Relaxed structures from a DFT study of these cases:
- the reaction Hf(hfac)3* + F* + Hhfac(g) → Hf(hfac)4* + HF(g) at a top Hf atom (originally bonded to 6 F) on amorphous HfF4
- the reaction Hf(hfac)4* → Hf vacancy + Hf(hfac)4(g) at a top Hf atom (originally bonded to 6 F) on amorphous HfF4
- the reaction Hf* + 4 F* → Hf vacancy + HfF4(g) at a top Hf atom (originally bonded to 6 F) on amorphous HfF4
- the reaction Hf* + 4 F* + 4 Hhfac(g) → Hf vacancy + Hf(hfac)4(g) + 4 HF(g) at a top Hf atom (originally bonded to 6 F) on amorphous HfF4
- a top Hf atom (originally bonded to 6 F) carrying 3 hfac (the surface has 3 F fewer) on amorphous HfF4
- a top Hf atom (originally bonded to 6 F) carrying 4 hfac (the surface has 4 F fewer) on amorphous HfF4

They can include metastable forms and reference structures, such as a clean host or a free molecule. Learned potentials proposed many of the starting structures, and made any amorphous part.

A slab (C20F104H4Hf21O8), relaxed in r2SCAN+rVV10 with the first 41 atoms held:
157
Lattice="11.8 0 0 0 11.8 0 0 0 30" pbc="T T F"
F 5.717 9.584 6
F 1.492 7.548 6.907
F 9.397 2.659 7.144
F 1.214 11.111 7.293
F 5.964 4.958 7.647
F 2.848 3.16 7.697
F 9.274 11.02 7.718
F 5.382 11.571 7.737
F 3.58 6.214 7.822
F 3.494 8.928 7.803
Hf 5.394 9.531 7.841
F 5.854 7.575 8.051
F 11.416 1.073 8.326
F 5.754 2.096 8.572
F 0.294 3.442 8.555
F 7.288 9.639 8.612
F 8.407 6.707 8.658
Hf 2.073 7.484 8.687
Hf 10.201 2.698 8.822
F 10.072 4.825 8.817
F 11.653 7.276 8.796
F 3.118 0.094 8.944
F 1.584 5.478 9.087
Hf 5.205 5.897 9.073
Hf 1.021 11.507 9.11
F 1.482 9.423 9.271
Hf 2.189 3.504 9.42
Hf 8.826 10.73 9.517
Hf 5.036 0.693 9.615
F 9.318 0.978 9.594
F 9.474 8.8 9.646
Hf 9.971 6.732 9.745
F 4.931 10.3 9.732
F 11.016 10.793 9.744
F 8.427 3.249 9.844
F 3.878 7.447 9.807
F 1.375 1.622 9.867
F 7.02 11.754 9.894
F 3.743 4.77 10.005
F 3.712 2.307 10.123
F 6.196 4.356 10.172
F 6.195 6.859 10.563
F 1.537 7.307 10.841
F 10.896 2.799 10.868
F 11.039 5.326 10.923
F 1.725 11.188 11.115
F 6.065 1.976 11.175
F 8.633 6.474 11.221
F 1.308 3.909 11.33
F 7.534 8.914 11.345
F 10.906 7.706 11.405
F 4.156 0.228 11.485
Hf 7.37 3.454 11.573
F 9.019 11.072 11.584
F 11.305 0.393 12.031
F 8.48 1.736 12.021
F 9.245 4.171 12.311
F 6.871 5.193 12.448
Hf 7.091 7.354 12.421
Hf 11.361 4.003 12.463
F 2.26 9.16 12.471
Hf 0.737 7.8 12.618
F 4.575 10.01 12.85
Hf 2.865 11.116 12.799
F 11.444 9.495 12.878
F 5.159 6.954 13.029
Hf 9.72 0.483 13.093
F 2.345 1.313 13.074
F 0.041 5.926 13.125
F 10.617 2.388 13.402
F 3.972 4.458 13.35
F 2.402 6.769 13.366
F 6.831 2.992 13.532
F 4.665 1.607 13.706
F 1.165 3.521 13.726
F 8.462 7.02 13.692
F 6.721 8.933 13.735
F 6.514 11.604 13.867
F 9.418 10.485 14.028
F 1.323 10.852 14.08
Hf 3.107 2.826 14.363
F 8.408 1.23 14.576
F 0.626 8.24 14.632
F 10.999 0.265 14.681
F 10.619 4.616 14.745
Hf 3.946 6.26 14.701
F 3.709 11.178 14.711
F 4.405 8.382 14.893
Hf 5.503 10.087 14.855
Hf 6.411 1.653 15.04
Hf 11.278 10 15.034
F 2.857 4.572 15.423
F 5.63 5.713 15.363
F 4.836 2.915 15.592
F 2.306 1.85 15.757
F 10.118 8.723 15.807
F 10.617 2.831 16.023
F 5.629 0.097 16.076
C 10.443 4.14 16.067
F 2.317 9.489 16.157
F 3.055 6.859 16.274
F 6.604 9.515 16.272
F 9.195 4.418 16.366
F 7.19 2.348 16.594
F 0.075 10.663 16.686
C 11.43 4.848 17.001
F 9.148 11.212 17.018
H 0.905 3.13 17.168
O 11.133 6.058 17.244
F 4.11 9.52 17.358
C 2.759 9.708 17.39
C 0.704 4.139 17.493
F 2.567 10.987 17.705
F 6.931 5.378 17.993
F 5.804 7.232 18
O 0.963 8.317 18.043
F 3.101 2.958 18.162
F 3.939 4.951 18.321
C 1.585 4.796 18.369
C 2.061 8.791 18.408
C 9.144 10.968 18.358
H 7.115 9.235 18.548
C 6.79 6.549 18.596
C 8.111 7.337 18.623
C 8.061 8.73 18.638
C 9.238 9.453 18.609
C 2.939 4.159 18.726
O 9.144 6.629 18.668
O 10.416 8.997 18.708
F 8.003 11.476 18.835
O 1.379 5.891 18.928
F 10.161 11.624 18.896
Hf 11.269 7.092 19.108
F 9.504 2.876 19.284
C 2.672 8.659 19.658
H 3.662 9.055 19.818
O 10.938 5.158 19.921
F 6.409 6.322 19.874
F 3.033 4.015 20.053
C 9.92 3.15 20.531
F 11.103 2.553 20.712
C 10.055 4.668 20.684
O 0.775 7.682 20.681
C 1.97 8.099 20.708
O 10.078 7.498 20.926
F 9.044 2.621 21.389
C 9.253 5.366 21.567
C 9.366 6.759 21.645
F 7.663 8.33 22.042
C 2.634 7.959 22.081
F 3.882 8.442 22.094
H 8.562 4.842 22.207
F 2.683 6.666 22.423
C 8.529 7.528 22.679
F 1.925 8.609 23.01
F 9.319 8.288 23.441
F 7.83 6.714 23.476

A slab (C20F104H4Hf21O8), relaxed in r2SCAN+rVV10 with the first 41 atoms held:
157
Lattice="11.8 0 0 0 11.8 0 0 0 30" pbc="T T F"
F 5.717 9.584 6
F 1.492 7.548 6.907
F 9.397 2.659 7.144
F 1.214 11.111 7.293
F 5.964 4.958 7.647
F 2.848 3.16 7.697
F 9.274 11.02 7.718
F 5.382 11.571 7.737
F 3.58 6.214 7.822
F 3.494 8.928 7.803
Hf 5.394 9.531 7.841
F 5.854 7.575 8.051
F 11.416 1.073 8.326
F 5.754 2.096 8.572
F 0.294 3.442 8.555
F 7.288 9.639 8.612
F 8.407 6.707 8.658
Hf 2.073 7.484 8.687
Hf 10.201 2.698 8.822
F 10.072 4.825 8.817
F 11.653 7.276 8.796
F 3.118 0.094 8.944
F 1.584 5.478 9.087
Hf 5.205 5.897 9.073
Hf 1.021 11.507 9.11
F 1.482 9.423 9.271
Hf 2.189 3.504 9.42
Hf 8.826 10.73 9.517
Hf 5.036 0.693 9.615
F 9.318 0.978 9.594
F 9.474 8.8 9.646
Hf 9.971 6.732 9.745
F 4.931 10.3 9.732
F 11.016 10.793 9.744
F 8.427 3.249 9.844
F 3.878 7.447 9.807
F 1.375 1.622 9.867
F 7.02 11.754 9.894
F 3.743 4.77 10.005
F 3.712 2.307 10.123
F 6.196 4.356 10.172
F 6.191 6.861 10.571
F 1.505 7.311 10.829
F 10.884 2.759 10.88
F 11.004 5.292 10.929
F 1.758 11.21 11.096
F 6.064 1.968 11.177
F 8.621 6.468 11.234
F 1.297 3.887 11.322
F 10.898 7.681 11.403
F 7.554 8.911 11.431
F 4.203 0.213 11.481
Hf 7.366 3.445 11.573
F 9.02 11.115 11.574
F 8.481 1.724 12.04
F 11.32 0.439 12.094
F 9.232 4.146 12.324
Hf 7.077 7.32 12.449
F 2.399 9.134 12.39
Hf 11.356 3.97 12.459
F 6.829 5.154 12.451
F 11.791 9.675 12.524
Hf 0.743 7.776 12.636
Hf 2.928 11.062 12.743
F 4.682 10.022 12.848
F 2.402 1.298 12.998
F 5.139 6.932 13.028
Hf 9.712 0.487 13.112
F 0.135 5.834 13.089
F 3.962 4.388 13.317
F 2.428 6.697 13.264
F 10.576 2.388 13.482
F 6.836 2.935 13.54
F 4.676 1.502 13.731
F 1.143 3.431 13.715
F 8.348 6.866 13.774
F 6.731 8.862 13.841
F 9.57 10.331 13.837
F 6.559 11.53 13.946
F 10.861 8.042 14.005
F 1.322 11.034 14.041
Hf 3.104 2.767 14.329
F 1.247 8.588 14.546
F 8.421 1.154 14.619
Hf 3.894 6.222 14.666
Hf 11.447 9.912 14.654
F 3.658 11.059 14.703
F 10.968 0.153 14.755
F 10.601 4.728 14.777
F 4.351 8.346 14.887
Hf 5.471 10.031 14.9
Hf 6.402 1.606 15.049
F 2.827 4.519 15.382
F 5.557 5.649 15.356
F 4.825 2.873 15.571
F 2.298 1.785 15.724
F 5.565 0.073 16.087
C 10.333 4.371 16.107
F 10.399 3.047 16.157
F 2.92 6.841 16.184
F 9.103 4.765 16.345
F 6.472 9.453 16.397
F 10.825 9.638 16.408
F 1.799 10.312 16.536
F 7.177 2.314 16.601
C 11.349 5.047 17.046
H 0.831 3.326 17.073
F 3.815 9.712 17.116
O 11.059 6.24 17.367
C 0.645 4.316 17.459
F 6.669 6.671 17.586
C 2.597 10.096 17.587
F 9.023 0.065 17.806
F 3.018 3.046 18.056
O 0.99 8.442 18.14
F 3.913 5.015 18.218
F 2.771 11.257 18.211
C 1.554 4.916 18.343
C 2.016 9.032 18.535
C 2.906 4.243 18.641
F 11.029 11.78 18.622
C 6.851 7.299 18.746
H 7.519 9.947 18.669
O 9.186 7.095 18.842
C 8.248 7.935 18.81
C 8.381 9.318 18.818
C 9.768 11.403 18.824
F 5.872 8.203 18.899
C 9.644 9.876 18.948
O 1.378 5.982 18.968
F 9.453 3.04 19.201
O 10.719 9.265 19.185
Hf 11.329 7.213 19.269
F 6.728 6.398 19.734
C 2.678 8.885 19.757
O 10.888 5.258 19.945
H 3.63 9.369 19.911
F 9.327 0.187 19.951
F 3.039 4.075 19.963
C 9.819 3.252 20.475
F 10.974 2.608 20.684
C 10.004 4.755 20.701
O 0.915 7.704 20.801
C 2.084 8.188 20.791
O 10.22 7.538 21.162
F 8.889 2.727 21.274
C 9.252 5.426 21.643
C 9.448 6.801 21.815
C 2.844 7.982 22.106
F 4.079 8.498 22.063
H 8.536 4.897 22.25
F 7.696 8.302 22.218
F 2.948 6.673 22.361
C 8.61 7.552 22.861
F 2.187 8.555 23.12
F 9.373 8.363 23.592
F 7.959 6.725 23.685

A slab (C20F104H4Hf21O8), relaxed in r2SCAN+rVV10 with the first 41 atoms held:
157
Lattice="11.8 0 0 0 11.8 0 0 0 30" pbc="T T F"
F 5.717 9.584 6
F 1.492 7.548 6.907
F 9.397 2.659 7.144
F 1.214 11.111 7.293
F 5.964 4.958 7.647
F 2.848 3.16 7.697
F 9.274 11.02 7.718
F 5.382 11.571 7.737
F 3.58 6.214 7.822
F 3.494 8.928 7.803
Hf 5.394 9.531 7.841
F 5.854 7.575 8.051
F 11.416 1.073 8.326
F 5.754 2.096 8.572
F 0.294 3.442 8.555
F 7.288 9.639 8.612
F 8.407 6.707 8.658
Hf 2.073 7.484 8.687
Hf 10.201 2.698 8.822
F 10.072 4.825 8.817
F 11.653 7.276 8.796
F 3.118 0.094 8.944
F 1.584 5.478 9.087
Hf 5.205 5.897 9.073
Hf 1.021 11.507 9.11
F 1.482 9.423 9.271
Hf 2.189 3.504 9.42
Hf 8.826 10.73 9.517
Hf 5.036 0.693 9.615
F 9.318 0.978 9.594
F 9.474 8.8 9.646
Hf 9.971 6.732 9.745
F 4.931 10.3 9.732
F 11.016 10.793 9.744
F 8.427 3.249 9.844
F 3.878 7.447 9.807
F 1.375 1.622 9.867
F 7.02 11.754 9.894
F 3.743 4.77 10.005
F 3.712 2.307 10.123
F 6.196 4.356 10.172
F 6.183 6.857 10.586
F 1.539 7.296 10.807
F 10.891 2.776 10.881
F 11.04 5.313 10.919
F 1.722 11.189 11.105
F 6.061 1.963 11.171
F 8.624 6.495 11.226
F 1.304 3.904 11.328
F 10.919 7.679 11.399
F 7.518 8.927 11.444
F 4.161 0.218 11.472
Hf 7.364 3.441 11.577
F 9.044 11.113 11.569
F 8.488 1.742 12.044
F 11.329 0.446 12.088
F 9.239 4.172 12.307
F 2.296 9.143 12.403
Hf 11.355 3.988 12.453
F 6.859 5.162 12.463
Hf 7.07 7.335 12.463
Hf 0.773 7.756 12.597
F 11.471 9.445 12.845
Hf 2.881 11.093 12.776
F 4.607 10.02 12.864
F 2.34 1.311 13.014
Hf 9.73 0.493 13.127
F 5.143 6.903 13.067
F 0.008 5.902 13.156
F 2.418 6.65 13.214
F 3.966 4.395 13.352
F 10.581 2.443 13.499
F 6.773 2.924 13.525
F 1.132 3.5 13.723
F 8.422 6.934 13.723
F 4.62 1.452 13.752
F 6.673 8.841 13.882
F 9.45 10.464 13.942
F 1.267 10.907 13.964
F 6.528 11.502 13.98
Hf 3.083 2.768 14.346
F 0.941 8.338 14.548
F 8.388 1.201 14.602
F 10.982 0.24 14.749
Hf 3.859 6.221 14.685
F 3.585 11.026 14.748
F 10.433 4.841 14.905
F 4.258 8.347 14.883
Hf 5.405 10.017 14.936
Hf 6.377 1.578 15.045
Hf 11.351 9.949 14.95
F 10.346 8.384 15.319
F 2.814 4.504 15.409
F 5.493 5.749 15.508
F 4.817 2.878 15.554
F 2.257 1.793 15.722
F 5.511 0.068 16.095
F 2.746 6.846 16.092
C 10.024 4.686 16.216
F 8.843 5.25 16.325
F 9.909 3.37 16.414
F 6.271 9.403 16.487
F 9.527 10.568 16.51
F 7.132 2.261 16.623
F 0.461 10.305 16.561
H 0.575 3.599 16.927
C 11.075 5.301 17.164
F 3.326 9.572 17.175
C 0.44 4.573 17.372
F 10.235 0.478 17.657
O 10.762 6.41 17.681
C 9.554 11.14 17.756
F 2.766 3.163 17.96
F 3.822 5.057 18.003
C 1.448 5.15 18.143
F 8.289 11.428 18.051
F 6.841 6.945 18.245
O 10.53 9.059 18.391
F 2.573 11.16 18.447
C 2.752 4.399 18.459
C 3.212 9.992 18.458
O 1.384 6.273 18.694
C 10.171 10.187 18.795
F 4.45 10.191 18.92
O 1.215 8.852 18.976
C 2.437 8.957 19.291
C 7.045 6.676 19.538
Hf 11.507 7.411 19.467
F 2.867 4.311 19.794
C 8.523 6.299 19.75
O 9.31 7.273 19.757
F 11.596 2.77 19.932
H 8.112 4.189 19.896
C 8.87 4.954 19.908
F 6.215 5.689 19.898
C 10.223 10.712 20.085
C 10.182 4.644 20.228
F 6.731 7.765 20.249
O 11.161 5.445 20.268
C 3.091 8.281 20.306
H 9.89 11.722 20.261
F 9.531 2.356 20.437
H 4.138 8.462 20.489
C 10.548 3.212 20.639
O 1.168 7.115 21.076
O 11.056 8.741 21.088
C 10.651 9.933 21.147
C 2.377 7.426 21.154
F 10.872 3.175 21.933
F 4.431 6.892 22.248
C 3.098 6.824 22.372
F 2.758 5.547 22.539
F 10.287 0.005 22.581
C 10.657 10.518 22.564
F 0.086 10.431 23.086
F 9.819 9.832 23.349
F 2.749 7.501 23.475

A slab (C20F104H4Hf21O8), relaxed in r2SCAN+rVV10 with the first 41 atoms held:
157
Lattice="11.8 0 0 0 11.8 0 0 0 30" pbc="T T F"
F 5.717 9.584 6
F 1.492 7.548 6.907
F 9.397 2.659 7.144
F 1.214 11.111 7.293
F 5.964 4.958 7.647
F 2.848 3.16 7.697
F 9.274 11.02 7.718
F 5.382 11.571 7.737
F 3.58 6.214 7.822
F 3.494 8.928 7.803
Hf 5.394 9.531 7.841
F 5.854 7.575 8.051
F 11.416 1.073 8.326
F 5.754 2.096 8.572
F 0.294 3.442 8.555
F 7.288 9.639 8.612
F 8.407 6.707 8.658
Hf 2.073 7.484 8.687
Hf 10.201 2.698 8.822
F 10.072 4.825 8.817
F 11.653 7.276 8.796
F 3.118 0.094 8.944
F 1.584 5.478 9.087
Hf 5.205 5.897 9.073
Hf 1.021 11.507 9.11
F 1.482 9.423 9.271
Hf 2.189 3.504 9.42
Hf 8.826 10.73 9.517
Hf 5.036 0.693 9.615
F 9.318 0.978 9.594
F 9.474 8.8 9.646
Hf 9.971 6.732 9.745
F 4.931 10.3 9.732
F 11.016 10.793 9.744
F 8.427 3.249 9.844
F 3.878 7.447 9.807
F 1.375 1.622 9.867
F 7.02 11.754 9.894
F 3.743 4.77 10.005
F 3.712 2.307 10.123
F 6.196 4.356 10.172
F 6.211 6.863 10.555
F 10.881 2.752 10.878
F 10.993 5.288 10.929
F 1.518 7.308 10.856
F 1.734 11.2 11.096
F 6.058 1.961 11.176
F 8.63 6.475 11.238
F 1.292 3.882 11.32
F 10.916 7.682 11.403
F 7.549 8.918 11.45
F 4.173 0.225 11.47
Hf 7.362 3.438 11.57
F 9.017 11.118 11.57
F 8.473 1.716 12.047
F 11.314 0.438 12.102
F 9.224 4.14 12.324
F 6.834 5.154 12.441
Hf 7.085 7.313 12.446
F 2.383 9.14 12.418
Hf 11.348 3.963 12.455
F 11.762 9.666 12.59
Hf 0.745 7.777 12.665
Hf 2.896 11.079 12.743
F 4.672 10.052 12.827
F 2.389 1.323 12.985
F 5.13 6.963 12.968
Hf 9.709 0.473 13.12
F 0.156 5.818 13.076
F 3.991 4.356 13.269
F 2.425 6.716 13.358
F 10.566 2.381 13.482
F 6.81 2.928 13.53
F 1.123 3.414 13.71
F 4.648 1.448 13.76
F 8.355 6.866 13.774
F 9.562 10.321 13.818
F 6.728 8.841 13.875
F 6.581 11.521 13.944
F 10.888 7.992 14.022
F 1.298 11.067 14
Hf 3.098 2.787 14.301
F 8.414 1.175 14.625
F 1.243 8.615 14.612
Hf 3.976 6.215 14.659
Hf 11.416 9.887 14.721
F 3.616 11.017 14.719
F 10.939 0.13 14.791
F 10.601 4.726 14.768
F 4.281 8.357 14.815
Hf 5.44 10.033 14.855
Hf 6.392 1.604 15.042
F 5.698 5.589 15.13
F 2.788 4.576 15.286
F 4.834 2.913 15.528
F 2.325 1.872 15.764
F 5.544 0.057 16.059
F 10.591 3.011 16.121
C 10.36 4.317 16.085
F 9.086 4.549 16.309
F 10.462 9.474 16.297
F 3.354 6.694 16.392
F 6.185 9.381 16.467
F 1.044 10.643 16.521
F 7.133 2.265 16.631
F 2.882 9.475 16.762
H 0.936 3.541 17.114
C 11.264 5.098 17.053
O 10.832 6.251 17.36
C 2.019 10.227 17.432
C 0.616 4.493 17.51
F 6.333 6.614 17.515
F 2.621 11.329 17.836
F 3.252 3.737 17.947
F 10.191 0.04 18.126
O 0.608 8.498 18.115
C 1.392 5.143 18.483
C 1.352 9.414 18.542
O 8.841 7.127 18.686
C 6.498 7.23 18.682
F 8.132 0.235 18.778
C 7.868 7.923 18.75
H 7.05 9.904 18.832
C 2.74 4.528 18.895
F 5.483 8.079 18.873
C 7.943 9.306 18.889
C 9.183 9.907 19.025
C 9.296 11.435 19.04
O 1.066 6.157 19.135
F 9.472 2.913 19.236
F 3.629 5.471 19.19
Hf 10.937 7.285 19.231
O 10.296 9.323 19.156
F 6.443 6.301 19.655
O 10.562 5.309 19.909
C 1.686 9.734 19.852
F 2.544 3.775 19.995
H 2.365 10.546 20.051
F 9.723 0.047 20.243
C 9.691 3.231 20.52
C 9.723 4.753 20.678
O 0.38 8.018 20.824
F 10.875 2.715 20.877
C 1.207 8.96 20.904
O 9.73 7.547 21.074
F 8.74 2.661 21.263
C 8.914 5.385 21.602
C 9.009 6.772 21.743
F 7.158 8.158 22.133
H 8.24 4.816 22.22
C 1.705 9.22 22.332
F 2.557 10.251 22.392
C 8.129 7.487 22.779
F 2.329 8.134 22.8
F 0.669 9.487 23.133
F 8.842 8.364 23.484
F 7.547 6.634 23.628

A slab (C20F104H4Hf21O8), relaxed in r2SCAN+rVV10 with the first 41 atoms held:
157
Lattice="11.8 0 0 0 11.8 0 0 0 30" pbc="T T F"
F 5.717 9.584 6
F 1.492 7.548 6.907
F 9.397 2.659 7.144
F 1.214 11.111 7.293
F 5.964 4.958 7.647
F 2.848 3.16 7.697
F 9.274 11.02 7.718
F 5.382 11.571 7.737
F 3.58 6.214 7.822
F 3.494 8.928 7.803
Hf 5.394 9.531 7.841
F 5.854 7.575 8.051
F 11.416 1.073 8.326
F 5.754 2.096 8.572
F 0.294 3.442 8.555
F 7.288 9.639 8.612
F 8.407 6.707 8.658
Hf 2.073 7.484 8.687
Hf 10.201 2.698 8.822
F 10.072 4.825 8.817
F 11.653 7.276 8.796
F 3.118 0.094 8.944
F 1.584 5.478 9.087
Hf 5.205 5.897 9.073
Hf 1.021 11.507 9.11
F 1.482 9.423 9.271
Hf 2.189 3.504 9.42
Hf 8.826 10.73 9.517
Hf 5.036 0.693 9.615
F 9.318 0.978 9.594
F 9.474 8.8 9.646
Hf 9.971 6.732 9.745
F 4.931 10.3 9.732
F 11.016 10.793 9.744
F 8.427 3.249 9.844
F 3.878 7.447 9.807
F 1.375 1.622 9.867
F 7.02 11.754 9.894
F 3.743 4.77 10.005
F 3.712 2.307 10.123
F 6.196 4.356 10.172
F 6.204 6.862 10.555
F 1.455 7.332 10.838
F 10.889 2.757 10.873
F 11.025 5.313 10.918
F 6.071 1.945 11.15
F 1.707 11.22 11.1
F 8.63 6.464 11.241
F 1.301 3.886 11.317
F 10.858 7.715 11.445
F 7.574 8.9 11.4
F 4.164 0.219 11.47
Hf 7.37 3.425 11.563
F 9.068 11.121 11.588
F 8.502 1.718 12.086
F 11.349 0.506 12.159
F 9.238 4.149 12.279
Hf 11.356 3.968 12.439
F 6.843 5.14 12.447
Hf 7.072 7.318 12.422
F 2.338 9.163 12.358
Hf 0.699 7.806 12.667
F 11.719 9.694 12.717
Hf 2.881 11.083 12.748
F 4.642 10.031 12.834
F 2.362 1.336 12.975
F 5.124 6.921 12.975
F 0.096 5.833 13.107
Hf 9.745 0.455 13.173
F 2.403 6.703 13.203
F 3.946 4.405 13.273
F 6.717 2.886 13.464
F 10.564 2.446 13.553
F 1.129 3.476 13.706
F 4.609 1.424 13.768
F 8.3 6.852 13.801
F 6.691 8.862 13.757
F 9.589 10.35 13.908
F 6.561 11.526 13.904
F 1.302 11.076 14.038
F 10.919 8.019 14.178
Hf 3.084 2.788 14.3
F 1.321 8.592 14.542
F 8.409 1.177 14.636
Hf 3.857 6.225 14.595
F 3.598 10.991 14.702
F 10.337 5.063 14.804
F 10.974 0.122 14.871
F 8.389 4.119 14.906
F 4.357 8.321 14.883
Hf 11.506 9.88 14.89
Hf 5.455 10.025 14.866
Hf 6.384 1.586 15.007
F 2.839 4.539 15.354
F 5.527 5.722 15.353
F 4.848 2.916 15.503
C 9.349 4.686 15.643
F 2.245 1.928 15.735
F 5.527 0.071 16.006
F 2.824 6.835 16.079
F 6.599 9.435 16.251
F 10.143 9.466 16.348
F 9.854 3.755 16.456
C 8.799 5.848 16.482
O 9.459 6.915 16.509
F 7.098 2.234 16.635
O 0.947 10.119 16.588
H 7.105 4.639 17.017
F 4.141 9.972 17.026
F 2.958 0.02 17.131
C 7.631 5.566 17.182
C 1.829 9.725 17.405
C 3.064 10.62 17.631
O 11.609 7.643 17.666
C 7.086 6.548 17.985
F 4.895 7.353 18.021
F 0.881 5.194 18.051
C 0.97 7.549 18.129
Hf 9.643 8.313 18.15
C 1.928 8.544 18.118
F 5.138 5.203 18.235
O 7.636 7.639 18.32
O 8.392 10.062 18.33
F 6.243 11.621 18.407
C 5.673 6.386 18.535
H 2.855 8.358 18.636
C 1.306 6.204 18.799
O 11.016 9.857 18.905
F 3.395 10.699 18.916
F 2.609 6.051 19.032
O 9.853 6.292 19.021
F 0.986 0.312 19.074
C 8.449 11.063 19.088
F 10.637 3.762 19.347
C 7.098 11.715 19.417
C 10.804 10.937 19.523
F 8.491 3.732 19.635
C 9.587 11.576 19.702
F 7.228 1.203 19.751
F 5.668 6.523 19.87
F 0.678 6.142 19.998
C 9.652 4.212 20.116
C 9.584 5.749 20.119
C 0.268 11.593 20.088
H 9.526 0.677 20.29
O 9.344 8.529 20.271
F 6.569 11.067 20.472
F 1.029 10.691 20.715
F 11.796 0.781 20.944
C 9.208 6.403 21.29
C 9.151 7.786 21.272
F 9.817 3.715 21.35
H 9.027 5.853 22.198
F 7.756 9.301 22.413
C 8.864 8.569 22.558
F 9.883 9.402 22.813
F 8.704 7.767 23.616

A slab (C20F104H4Hf21O8), relaxed in r2SCAN+rVV10 with the first 41 atoms held:
157
Lattice="11.8 0 0 0 11.8 0 0 0 30" pbc="T T F"
F 5.717 9.584 6
F 1.492 7.548 6.907
F 9.397 2.659 7.144
F 1.214 11.111 7.293
F 5.964 4.958 7.647
F 2.848 3.16 7.697
F 9.274 11.02 7.718
F 5.382 11.571 7.737
F 3.58 6.214 7.822
F 3.494 8.928 7.803
Hf 5.394 9.531 7.841
F 5.854 7.575 8.051
F 11.416 1.073 8.326
F 5.754 2.096 8.572
F 0.294 3.442 8.555
F 7.288 9.639 8.612
F 8.407 6.707 8.658
Hf 2.073 7.484 8.687
Hf 10.201 2.698 8.822
F 10.072 4.825 8.817
F 11.653 7.276 8.796
F 3.118 0.094 8.944
F 1.584 5.478 9.087
Hf 5.205 5.897 9.073
Hf 1.021 11.507 9.11
F 1.482 9.423 9.271
Hf 2.189 3.504 9.42
Hf 8.826 10.73 9.517
Hf 5.036 0.693 9.615
F 9.318 0.978 9.594
F 9.474 8.8 9.646
Hf 9.971 6.732 9.745
F 4.931 10.3 9.732
F 11.016 10.793 9.744
F 8.427 3.249 9.844
F 3.878 7.447 9.807
F 1.375 1.622 9.867
F 7.02 11.754 9.894
F 3.743 4.77 10.005
F 3.712 2.307 10.123
F 6.196 4.356 10.172
F 6.263 6.833 10.539
F 10.897 2.768 10.874
F 11.027 5.311 10.923
F 1.594 7.292 10.85
F 6.041 1.93 11.146
F 1.716 11.196 11.114
F 1.299 3.899 11.34
F 8.655 6.537 11.252
F 10.989 7.701 11.367
F 4.13 0.253 11.473
Hf 7.348 3.407 11.546
F 7.425 8.904 11.597
F 9.022 11.067 11.582
F 8.471 1.703 12.022
F 11.303 0.385 12.085
F 9.214 4.139 12.259
F 6.882 5.141 12.411
Hf 11.325 3.994 12.451
F 2.275 9.189 12.471
Hf 7.037 7.271 12.553
Hf 0.796 7.774 12.62
F 4.938 7.115 12.667
Hf 2.856 11.165 12.793
F 11.425 9.405 12.933
F 4.578 10.101 12.899
Hf 9.707 0.467 13.124
F 2.299 1.382 13.053
F 0.061 5.912 13.122
F 4.141 4.415 13.268
F 10.569 2.397 13.443
F 2.423 6.702 13.37
F 6.698 2.868 13.451
F 1.096 3.521 13.74
F 8.554 7.083 13.702
F 4.528 1.435 13.823
F 1.221 10.961 13.94
F 9.464 10.458 13.998
F 6.462 11.488 14.013
F 6.554 8.761 14.052
Hf 3.064 2.896 14.327
F 6.124 6.183 14.501
Hf 4.153 6.269 14.467
F 8.334 1.187 14.57
F 10.403 4.739 14.604
F 0.818 8.295 14.634
F 4.03 8.355 14.733
F 10.962 0.27 14.771
F 3.488 10.999 14.802
Hf 6.332 1.586 15.029
F 8.28 4.38 14.972
Hf 5.29 10.02 14.974
Hf 11.372 10.008 15.018
F 2.803 4.75 15.19
F 4.866 3.063 15.442
C 9.446 4.409 15.578
F 2.386 2.014 15.826
F 10.298 8.665 15.829
F 9.765 3.194 16.001
F 7.874 10.127 16.04
F 5.442 0.104 16.096
F 4.285 6.398 16.352
H 11.659 5.53 16.527
F 0.585 10.412 16.549
F 7.101 2.302 16.58
C 9.526 5.419 16.728
F 5.448 9.332 16.72
F 9.657 11.068 16.849
C 10.799 5.805 17.118
O 8.42 5.732 17.232
C 8.43 10.573 17.178
F 1.439 6.93 17.625
F 7.714 11.608 17.608
O 8.16 8.337 17.926
F 3.26 4.006 17.99
F 5.111 2.932 18.335
C 10.959 6.59 18.252
C 8.531 9.486 18.256
O 6.298 5.228 18.631
C 0.539 7.16 18.591
F 3.274 9.032 18.603
F 9.279 2.135 18.703
C 4.326 3.898 18.795
F 0.45 8.474 18.786
C 5.069 5.237 18.925
O 10.07 6.906 19.077
Hf 7.898 6.563 19.181
O 6.153 7.81 19.311
C 4.327 6.319 19.371
C 4.926 7.568 19.449
C 8.99 9.939 19.489
O 8.823 4.663 19.623
H 3.27 6.209 19.552
H 9.336 10.957 19.581
F 0.998 6.598 19.724
C 4.027 8.792 19.685
C 9.28 2.401 20.014
F 3.88 3.53 20.014
F 4.743 9.88 19.952
C 8.459 3.664 20.303
F 10.547 2.583 20.4
C 8.921 9.142 20.624
F 8.798 1.326 20.654
O 8.472 7.971 20.704
F 3.197 8.564 20.717
O 7.015 5.953 21.084
C 7.47 3.638 21.275
C 6.856 4.837 21.637
H 7.251 2.729 21.809
F 10.278 10.707 21.798
C 9.35 9.756 21.965
F 4.759 5.455 22.525
F 8.284 10.321 22.557
F 9.84 8.829 22.783
C 5.917 4.873 22.852
F 5.652 3.648 23.32
F 6.481 5.585 23.834
